Relaxed surfaces of HfC (Fm-3m)

Miller indices refer to the conventional cell with roughly a = 4.6 Å. A slab's termination, or an adsorbate's site, needn't be the most stable one. Unless it was free, the lattice is the bulk crystal's, which may come from another functional.

A (100) slab with O added as an adsorbate (C16Hf16O), relaxed in r2SCAN with the first 16 atoms held:
33
Lattice="6.5628 0 0 0 6.5628 0 0 0 21.9609" pbc="T T F"
Hf 0 0 6.336
Hf 3.281 0 6.336
C 1.641 1.641 6.258
C 4.922 1.641 6.258
Hf 0 3.281 6.336
Hf 3.281 3.281 6.336
C 1.641 4.922 6.258
C 4.922 4.922 6.258
C 0 0 8.564
C 3.281 0 8.564
Hf 1.641 1.641 8.589
Hf 4.922 1.641 8.589
C 0 3.281 8.564
C 3.281 3.281 8.564
Hf 1.641 4.922 8.589
Hf 4.922 4.922 8.589
Hf 0.011 0 10.881
Hf 3.258 0 10.888
C 1.645 1.648 10.895
C 4.92 1.643 10.905
Hf 0.02 3.281 10.853
Hf 3.283 3.281 10.871
C 1.645 4.915 10.895
C 4.92 4.92 10.905
C 6.487 0 13.139
Hf 4.975 1.677 13.103
Hf 4.975 4.886 13.103
C 3.332 0 13.233
Hf 1.645 1.647 13.166
C 0.025 3.281 13.208
C 3.27 3.281 13.206
Hf 1.645 4.916 13.166
O 2.456 0 14.361

A (100) slab with O added as an adsorbate (C16Hf16O), relaxed in r2SCAN with the first 16 atoms held:
33
Lattice="6.5628 0 0 0 6.5628 0 0 0 21.9609" pbc="T T F"
Hf 0 0 6.336
Hf 3.281 0 6.336
C 1.641 1.641 6.258
C 4.922 1.641 6.258
Hf 0 3.281 6.336
Hf 3.281 3.281 6.336
C 1.641 4.922 6.258
C 4.922 4.922 6.258
C 0 0 8.564
C 3.281 0 8.564
Hf 1.641 1.641 8.589
Hf 4.922 1.641 8.589
C 0 3.281 8.564
C 3.281 3.281 8.564
Hf 1.641 4.922 8.589
Hf 4.922 4.922 8.589
Hf 0.012 0.012 10.913
Hf 3.273 0 10.872
C 1.645 1.645 10.89
C 4.913 1.646 10.906
Hf 0 3.273 10.872
Hf 3.271 3.271 10.856
C 1.646 4.913 10.906
C 4.92 4.92 10.907
Hf 4.898 1.657 13.137
Hf 1.657 4.898 13.137
Hf 4.871 4.871 13.095
C 6.539 6.539 13.115
Hf 1.645 1.645 13.16
C 3.264 3.264 13.183
C 6.561 3.31 13.197
C 3.31 6.561 13.197
O 0.374 0.374 14.391
